Relaxed surfaces of SnMg13Cd7Zn14Se35 (P1)

Miller indices refer to the conventional cell with roughly a = 10.1 Å, b = 10.9 Å, c = 17.1 Å, alpha = 92.8°, beta = 100.9°, gamma = 108.1°. A slab's termination, or an adsorbate's site, needn't be the most stable one. Unless it was free, the lattice is the bulk crystal's, which may come from another functional.

A (010) slab (7 Cd, 13 Mg, 35 Se, 1 Sn and 14 Zn atoms), relaxed in r2SCAN with the first 14 atoms held:
70
Lattice="10.1949 0 0 3.1907 16.898 0 0 0 22.8729" pbc="T T F"
Mg 6.755 1.184 11.427
Mg 10.159 3.632 11.428
Mg 3.34 6.006 11.409
Mg 6.717 8.418 11.42
Mg 10.093 10.834 11.435
Se 4.19 1.204 11.477
Se 7.592 3.611 11.473
Se 10.97 6.057 11.497
Se 4.151 8.436 11.495
Se 7.527 10.854 11.507
Mg 3.281 13.111 11.503
Se 10.912 13.271 11.493
Mg 6.731 15.614 11.524
Se 4.253 15.4 11.908
Se 4.252 15.401 6.832
Se 4.213 1.127 7.156
Se 7.596 3.607 7.155
Se 11.005 6.057 7.16
Se 4.199 8.399 7.197
Se 7.57 10.808 7.209
Se 10.957 13.201 7.192
Zn 6.508 1.541 7.725
Zn 9.898 4.005 7.722
Zn 3.107 13.461 7.676
Zn 6.456 15.869 7.679
Zn 3.118 6.333 7.773
Zn 6.501 8.738 7.791
Zn 9.876 11.14 7.791
Se 7.549 0.001 9.259
Mg 3.394 2.357 9.256
Se 0.821 2.525 9.253
Se 4.192 4.803 9.289
Mg 6.761 4.784 9.28
Se 7.581 7.217 9.31
Mg 10.15 7.207 9.29
Mg 3.335 9.594 9.295
Se 10.96 9.639 9.325
Se 4.135 12.035 9.325
Mg 6.705 12.01 9.306
Mg 10.069 14.4 9.28
Se 7.493 14.458 9.336
Sn 3.352 16.682 9.307
Se 0.899 2.236 13.403
Se 4.281 4.663 13.398
Se 7.657 7.084 13.417
Se 11.046 9.501 13.436
Se 10.975 16.743 13.404
Se 4.243 11.829 13.512
Se 7.662 14.296 13.522
Zn 3.388 2.335 13.572
Zn 6.775 4.748 13.565
Zn 10.147 7.179 13.592
Zn 3.344 9.519 13.632
Zn 6.738 11.97 13.619
Zn 10.143 14.395 13.622
Zn 3.268 16.782 13.732
Cd 6.575 1.457 15.045
Cd 9.939 3.878 15.051
Cd 3.12 6.258 15.076
Cd 6.507 8.698 15.095
Cd 9.91 11.137 15.105
Cd 3.143 13.556 15.11
Cd 6.381 15.923 15.099
Se 4.091 1.373 15.679
Se 7.452 3.787 15.687
Se 10.827 6.197 15.705
Se 7.425 11.006 15.742
Se 10.84 13.442 15.734
Se 4.028 8.559 15.752
Se 3.935 15.876 15.894

A (010) slab (7 Cd, 13 Mg, 35 Se, 1 Sn and 14 Zn atoms), relaxed in r2SCAN with the first 14 atoms held:
70
Lattice="10.1949 0 0 3.1907 16.898 0 0 0 22.8451" pbc="T T F"
Se 4.029 1.167 11.258
Se 7.671 3.795 11.256
Se 11.027 6.016 11.3
Se 4.193 8.398 11.319
Se 7.561 10.813 11.332
Se 10.915 13.209 11.327
Mg 10.223 3.588 11.378
Mg 3.391 5.965 11.38
Mg 6.756 8.378 11.392
Mg 10.124 10.768 11.4
Mg 3.282 13.176 11.417
Se 4.055 15.62 11.364
Mg 6.619 15.575 11.403
Sn 6.838 1.109 11.609
Se 7.439 3.807 7.043
Se 4.096 1.355 7.065
Se 10.842 6.207 7.081
Se 4.014 8.623 7.091
Se 7.408 11.069 7.094
Se 10.785 13.427 7.117
Se 3.949 15.832 7.141
Cd 6.57 1.494 7.726
Cd 9.915 3.897 7.706
Cd 3.131 6.298 7.727
Cd 6.501 8.752 7.707
Cd 9.891 11.1 7.744
Cd 3.072 13.502 7.774
Cd 6.44 15.929 7.755
Zn 3.357 2.338 9.154
Zn 6.785 4.812 9.151
Zn 10.179 7.149 9.218
Zn 3.366 9.545 9.243
Zn 10.087 14.345 9.249
Se 0.876 2.255 9.343
Se 7.683 7.125 9.338
Zn 6.739 11.956 9.254
Se 10.96 16.707 9.307
Zn 3.283 16.783 9.27
Se 4.298 4.65 9.353
Se 11.066 9.475 9.382
Se 4.246 11.875 9.409
Se 7.602 14.298 9.398
Se 0.819 2.311 13.483
Mg 3.385 2.309 13.529
Se 4.224 4.737 13.48
Mg 6.789 4.759 13.529
Mg 10.179 7.111 13.517
Se 7.61 7.182 13.502
Mg 3.371 9.537 13.532
Se 10.999 9.534 13.477
Se 4.181 11.973 13.506
Mg 6.751 11.953 13.547
Se 7.604 14.379 13.467
Mg 10.167 14.227 13.654
Mg 3.379 16.709 13.681
Se 11.106 16.518 14.105
Zn 9.967 3.839 15.016
Zn 3.149 6.253 15.012
Zn 6.519 8.676 15.038
Zn 6.67 1.371 15.111
Zn 9.933 10.974 15.074
Zn 3.125 13.443 15.11
Zn 6.554 15.84 15.055
Se 4.33 1.079 15.561
Se 7.66 3.51 15.578
Se 11.043 5.903 15.605
Se 4.218 8.314 15.62
Se 7.61 10.725 15.632
Se 11.034 12.986 15.726
Se 4.299 15.458 15.726

A (01-2) slab (14 Cd, 26 Mg, 70 Se, 2 Sn and 28 Zn atoms), relaxed in r2SCAN with the first 54 atoms held:
140
Lattice="10.1949 0 0 -0.2571 25.3812 0 0 0 28.1326" pbc="T T F"
Mg -0.167 18.054 11.511
Se 0.785 15.679 11.623
Se 7.465 18.155 11.636
Zn 3.264 15.761 11.776
Cd 6.693 13.368 11.957
Se 7.613 10.888 12.121
Se 4.051 13.451 12.077
Zn -0.102 10.984 12.158
Se 0.745 8.673 12.35
Mg 3.308 8.602 12.376
Se 7.637 3.809 12.627
Se 4.148 6.171 12.648
Mg 6.714 6.214 12.556
Zn 10.117 3.822 12.745
Cd 3.335 1.429 12.92
Se 0.697 1.508 13.037
Se 3.979 24.326 13.109
Zn 6.453 24.462 13.126
Se 7.146 22.114 13.31
Sn 9.954 21.795 13.466
Se 4.22 17.097 13.643
Se 0.806 19.04 13.616
Mg 3.283 19.477 13.57
Zn 6.681 17.136 13.747
Cd -0.103 14.739 13.932
Se 7.449 14.822 14.033
Se 0.791 12.247 14.1
Zn 3.269 12.363 14.138
Mg 6.676 9.971 14.335
Se 4.113 10.052 14.332
Mg 10.091 7.593 14.535
Se 0.826 5.194 14.61
Se 7.525 7.542 14.593
Zn 3.307 5.189 14.745
Cd 6.729 2.774 14.892
Se 4.087 2.869 15.011
Se 7.662 0.304 15.069
Zn 10.138 0.505 15.146
Mg 3.144 23.41 15.36
Mg 6.498 20.977 15.533
Se 0.592 23.628 15.459
Se 7.516 18.59 15.587
Se 3.933 20.948 15.578
Zn 9.997 18.455 15.75
Cd 3.22 16.138 15.896
Se 4.148 13.653 16.072
Zn 6.624 13.751 16.085
Se 0.583 16.148 16.065
Mg 10.029 11.343 16.314
Se 7.467 11.436 16.289
Mg 3.272 8.971 16.52
Se 4.211 6.568 16.595
Se 0.706 8.924 16.577
Zn 6.694 6.511 16.678
Se 4.138 20.396 7.168
Se 7.4 17.685 7.302
Se 0.677 15.262 7.529
Se 4.262 13.013 7.644
Zn 6.246 19.707 7.634
Mg 9.813 17.508 7.837
Se 7.338 10.56 7.947
Se 0.868 8.087 8.089
Mg 3.11 15.191 8.114
Se 4.074 5.83 8.309
Zn 6.506 12.753 8.386
Se 7.52 3.317 8.51
Cd 9.844 10.319 8.494
Se 0.932 1.039 8.601
Mg 6.5 5.587 8.849
Zn 3.146 7.961 8.78
Se 3.699 23.969 8.918
Mg 9.955 3.199 9.058
Se 7.474 21.488 9.105
Mg 3.299 19.368 9.236
Zn 3.174 0.792 9.377
Se 0.668 19.259 9.365
Cd 6.179 23.754 9.446
Mg 6.617 16.791 9.557
Zn -0.061 14.381 9.671
Se 7.637 14.41 9.715
Se 4.058 16.874 9.722
Zn 9.773 21.363 9.698
Cd 3.341 12.039 9.901
Zn 6.742 9.635 10.116
Se 0.693 12.073 10.094
Se 4.256 9.557 10.198
Mg -0.044 7.251 10.331
Se 7.571 7.305 10.368
Mg 3.339 4.854 10.55
Se 4.313 2.461 10.685
Zn 6.806 2.464 10.672
Se 0.777 4.832 10.674
Cd 10.191 0.099 10.866
Se 7.538 0.113 11.044
Se 0.684 22.978 11.064
Zn 3.218 23.004 11.109
Mg 6.509 20.549 11.362
Se 3.954 20.668 11.388
Se 0.864 1.801 17.036
Se 7.508 4.24 16.988
Cd 0.001 4.328 16.986
Zn 3.343 1.869 17.159
Se 3.965 24.89 17.273
Mg 6.52 24.792 17.366
Se 0.671 19.978 17.516
Se 7.36 22.332 17.54
Mg 9.942 22.408 17.637
Zn 3.149 19.985 17.741
Cd 6.633 17.58 17.924
Se 7.497 15.046 18.013
Se 3.962 17.641 17.956
Zn 9.992 15.118 18.159
Mg 3.286 12.739 18.34
Se 0.698 12.799 18.255
Se 7.673 8.064 18.409
Mg 6.627 10.498 18.505
Zn 6.428 2.752 18.563
Se 4.049 10.257 18.619
Zn 0.052 7.861 18.753
Mg 9.996 0.459 18.886
Cd 3.204 5.424 18.867
Mg 2.942 23.433 19.071
Se 4.144 2.974 19.161
Se 0.606 5.574 19.158
Zn 6.268 20.914 19.165
Se 7.552 0.807 19.343
Cd 9.762 18.549 19.395
Zn 2.91 16.153 19.527
Se 3.96 21.204 19.689
Se 0.536 23.683 19.687
Cd 5.966 7.416 20.064
Mg 9.79 11.428 20.058
Se 0.605 16.297 20.145
Se 7.304 18.969 20.075
Zn 2.828 8.903 20.24
Se 4.035 14.187 20.294
Se 7.358 11.748 20.587
Sn 6.735 14.408 20.587
Se 0.552 9.218 20.741
Se 3.836 6.927 21.144

A (1-10) slab (14 Cd, 26 Mg, 70 Se, 2 Sn and 28 Zn atoms), relaxed in r2SCAN with the first 70 atoms held:
140
Lattice="12.472 0 0 -3.2969 16.8776 0 0 0 31.2557" pbc="T T F"
Zn 3.532 1.259 11.402
Se 11.063 0.837 11.632
Mg 5.681 16.169 11.627
Se 0.859 15.758 11.729
Se 6.4 13.721 11.918
Cd -1.298 14.23 11.912
Se -0.632 11.677 12.126
Mg 4.283 12.254 12.169
Zn 9.81 10.308 12.388
Se 4.895 9.786 12.487
Zn 2.875 8.376 12.657
Se 10.464 7.956 12.81
Mg 8.4 6.407 12.886
Se 3.646 6.041 12.993
Se 9.119 3.952 13.154
Cd 1.5 4.492 13.175
Se 2.173 1.936 13.305
Mg 6.951 2.543 13.335
Se 7.387 0.022 13.521
Zn 0.124 0.611 13.582
Zn 2.136 15.447 13.829
Se -2.674 15.087 14.014
Mg 7.768 13.482 14.077
Se 2.965 13.134 14.199
Se 8.492 11.042 14.335
Cd 0.806 11.61 14.345
Se 1.471 9.064 14.555
Mg 6.356 9.607 14.586
Zn -0.569 7.733 14.824
Se 6.969 7.137 14.906
Zn 4.95 5.729 15.08
Se 0.117 5.403 15.239
Mg 10.515 3.901 15.31
Se 5.693 3.381 15.415
Se 11.594 1.637 15.545
Cd 3.528 1.845 15.572
Sn 5.913 16.782 15.684
Se 0.8 16.137 15.768
Zn -1.243 14.786 16.021
Se 6.322 14.016 16.142
Zn 4.236 12.735 16.297
Se -0.601 12.422 16.439
Mg 9.817 10.867 16.527
Se 5.036 10.42 16.642
Se 10.556 8.425 16.774
Cd 2.872 8.908 16.791
Se 3.553 6.369 16.999
Mg 8.424 6.981 17.012
Se 9.019 4.504 17.326
Zn 1.506 5.033 17.266
Zn 6.992 3.1 17.507
Se 2.225 2.695 17.712
Mg 0.178 1.16 17.779
Se 7.667 0.731 17.884
Se -2.575 15.53 17.954
Cd 2.224 16.035 17.998
Se 2.851 13.47 18.184
Mg 7.8 14.029 18.236
Zn 0.813 12.124 18.459
Se 8.398 11.564 18.565
Zn 6.362 10.17 18.725
Se 1.479 9.767 18.874
Mg -0.577 8.219 18.955
Se 7.134 7.836 19.068
Se 0.162 5.772 19.2
Cd 4.983 6.295 19.224
Mg 10.493 4.34 19.418
Se 5.634 3.742 19.452
Se 11.096 1.865 19.706
Zn 3.604 2.391 19.73
Sn 1.967 0.277 6.88
Se 11.512 0.083 7.137
Se 0.422 15.195 7.561
Se 6.553 13.122 7.792
Se -0.359 11.238 8.03
Zn 6.516 15.486 7.972
Se 5.03 9.289 8.187
Se 10.5 7.207 8.34
Zn -1.004 13.477 8.403
Mg 4.58 11.723 8.494
Se 3.507 5.344 8.705
Cd 10.155 9.723 8.768
Mg 3.16 7.827 8.93
Se 9.319 3.485 9.006
Se 2.192 1.602 9.318
Zn 8.838 5.806 9.295
Se 4.499 16.366 9.269
Zn 1.765 3.997 9.53
Cd 12.43 0.113 9.574
Mg 7.433 1.988 9.605
Mg 2.141 15.085 9.578
Se -2.775 14.335 9.758
Zn 7.687 12.934 9.946
Se 2.782 12.591 10.046
Zn 0.792 11.078 10.192
Mg 6.289 9.056 10.392
Se 8.353 10.596 10.411
Cd -0.662 7.176 10.645
Se 1.51 8.721 10.601
Se 7.047 6.599 10.693
Mg 4.887 5.171 10.869
Se -0.005 4.611 10.984
Se 5.551 2.692 11.151
Zn 10.42 3.198 11.173
Zn 9.074 0.479 19.917
Se 4.175 0.017 20.098
Se 6.417 14.971 20.182
Mg -1.233 15.416 20.214
Se -0.524 12.911 20.371
Cd 4.199 13.515 20.515
Se 4.899 10.906 20.559
Mg 9.841 11.464 20.727
Se 10.454 8.96 20.966
Zn 2.875 9.563 20.974
Zn 8.423 7.552 21.227
Se 3.559 7.18 21.258
Mg 1.546 5.572 21.426
Se 9.188 5.171 21.466
Se 2.221 3.119 21.609
Cd 6.986 3.616 21.742
Se 7.533 0.979 21.774
Zn 8.155 14.477 21.796
Mg 0.159 1.565 21.869
Mg 1.192 12.534 22.205
Cd 6.741 10.528 22.349
Se -2.595 16.003 22.275
Zn 1.861 16.401 22.408
Se 2.932 14.239 22.642
Mg -0.179 8.607 22.668
Se 8.54 12.327 22.747
Zn 5.36 6.668 22.789
Zn 10.998 4.814 23.019
Se 1.696 10.216 22.988
Cd 9.4 1.639 23.221
Se 7.183 8.143 23.222
Mg 3.975 2.68 23.431
Se 0.263 6.307 23.513
Se 5.664 4.545 23.786
Se 11.486 2.662 23.989
Se 4.31 0.465 24.328

A (10-2) slab (14 Cd, 26 Mg, 70 Se, 2 Sn and 28 Zn atoms), relaxed in r2SCAN with the first 56 atoms held:
140
Lattice="10.9727 0 0 3.921 23.057 0 0 0 28.3664" pbc="T T F"
Cd 4.667 17.912 11.434
Se 6.257 20.023 11.503
Zn 7.042 2.936 11.598
Se 8.625 4.821 11.676
Mg 2.396 11.18 11.761
Se 3.869 13.275 11.817
Mg 8.616 19.143 12.044
Se 1.519 5.971 12.113
Se 10.263 21.136 12.113
Zn 10.914 4.092 12.181
Cd 6.266 12.358 12.462
Se 7.874 14.468 12.481
Zn 12.542 20.363 12.637
Se 14.125 22.248 12.692
Mg 3.929 5.372 12.81
Se 5.353 7.542 12.87
Mg 10.208 13.523 13.025
Se 11.832 15.531 13.113
Zn 5.459 21.6 13.245
Se 3.048 0.5 13.324
Cd 7.786 6.625 13.423
Se 9.344 8.785 13.45
Zn 3.144 14.776 13.66
Se 4.739 16.646 13.745
Se 6.941 1.873 13.842
Mg 9.385 22.818 13.843
Sn 11.954 7.943 14.071
Se 2.719 10.327 14.11
Zn 7.054 15.994 14.257
Se 8.565 17.944 14.31
Cd 9.385 1.022 14.417
Se 10.972 3.139 14.475
Zn 4.789 9.179 14.66
Se 6.393 11.037 14.751
Mg 10.973 17.198 14.867
Se 12.446 19.317 14.882
Mg 2.331 2.227 15.074
Se 3.968 4.23 15.109
Zn 8.669 10.348 15.274
Se 10.175 12.298 15.277
Cd 3.911 18.47 15.474
Se 5.5 20.59 15.512
Zn 6.244 3.434 15.644
Se 7.841 5.301 15.714
Mg 12.589 11.681 15.922
Se 3.072 13.786 15.94
Mg 7.837 19.666 16.066
Se 9.472 21.669 16.132
Zn 10.116 4.593 16.3
Se 11.644 6.502 16.491
Cd 5.483 12.831 16.465
Se 7.082 14.954 16.514
Zn 11.775 20.939 16.641
Se 13.367 22.8 16.725
Mg 3.138 5.876 16.897
Se 4.586 8.021 16.857
Se 11.661 11.426 7.04
Se 7.194 19.748 7.265
Se 9.546 4.451 7.452
Se 4.558 12.816 7.648
Se 11.159 20.795 7.915
Se 2.246 5.77 8.004
Mg 2.963 11.005 8.106
Cd 6.202 17.722 8.185
Zn 10.772 9.779 8.268
Se 8.593 14.08 8.308
Mg 9.405 19.092 8.299
Se 4.026 21.69 8.376
Zn 8.638 2.717 8.572
Zn 11.639 4.163 8.677
Se 6.106 7.133 8.696
Cd 6.802 12.32 8.773
Mg 10.91 13.211 8.891
Se 12.545 15.139 8.858
Zn 13.186 20.312 9.041
Se 3.83 0.037 9.113
Mg 4.444 5.314 9.116
Zn 6.282 21.166 9.23
Cd 8.36 6.043 9.308
Zn 3.667 14.191 9.479
Se 10.116 8.149 9.699
Mg 10.027 22.211 9.722
Se 5.479 15.989 9.772
Mg 1.598 7.314 9.936
Se 7.8 1.199 10.017
Se 3.169 9.379 10.043
Zn 7.903 15.391 10.208
Se 9.33 17.446 10.225
Cd 10.388 0.217 10.29
Se 0.778 2.543 10.442
Zn 5.515 8.544 10.599
Se 7.05 10.506 10.649
Mg 11.755 16.594 10.753
Se 13.204 18.758 10.881
Mg 3.18 1.575 10.976
Se 4.767 3.683 11.015
Se 10.916 11.829 11.158
Zn 9.343 9.956 11.317
Mg 9.427 14.071 17.079
Se 11.032 16.065 17.159
Se 2.3 1.003 17.315
Zn 4.667 22.067 17.346
Se 8.657 9.203 17.455
Cd 6.96 7.101 17.577
Se 6.276 2.31 17.815
Zn 13.285 15.301 17.801
Se 3.943 17.18 17.808
Mg 4.702 0.244 17.981
Se 12.639 10.319 18.094
Mg 10.972 8.347 18.252
Zn 6.295 16.511 18.326
Se 7.798 18.451 18.295
Se 10.155 3.496 18.514
Mg 1.622 2.944 18.722
Zn 7.874 11.114 18.689
Cd 8.637 1.235 18.83
Se 5.521 11.461 18.771
Zn 3.939 9.439 18.864
Se 11.59 19.831 18.859
Zn 5.749 4.219 19.118
Mg 10.143 17.628 19.06
Cd 14.129 19.337 19.06
Se 3.324 4.729 19.243
Se 9.368 12.834 19.36
Mg 11.855 12.28 19.456
Se 4.712 21.267 19.627
Zn 9.426 5.47 19.704
Mg 7.072 20.435 19.658
Se 7.097 5.953 19.951
Cd 4.755 13.674 19.975
Se 13.229 14.268 20.004
Zn 10.952 21.815 20.237
Se 8.606 22.281 20.284
Mg 2.412 6.845 20.502
Se 10.871 7.167 20.496
Se 6.301 15.617 20.561
Se 4.007 8.585 21.01
Se 8.548 0.244 21.126
Se 10.205 16.639 21.327
Sn 8.627 14.704 21.668
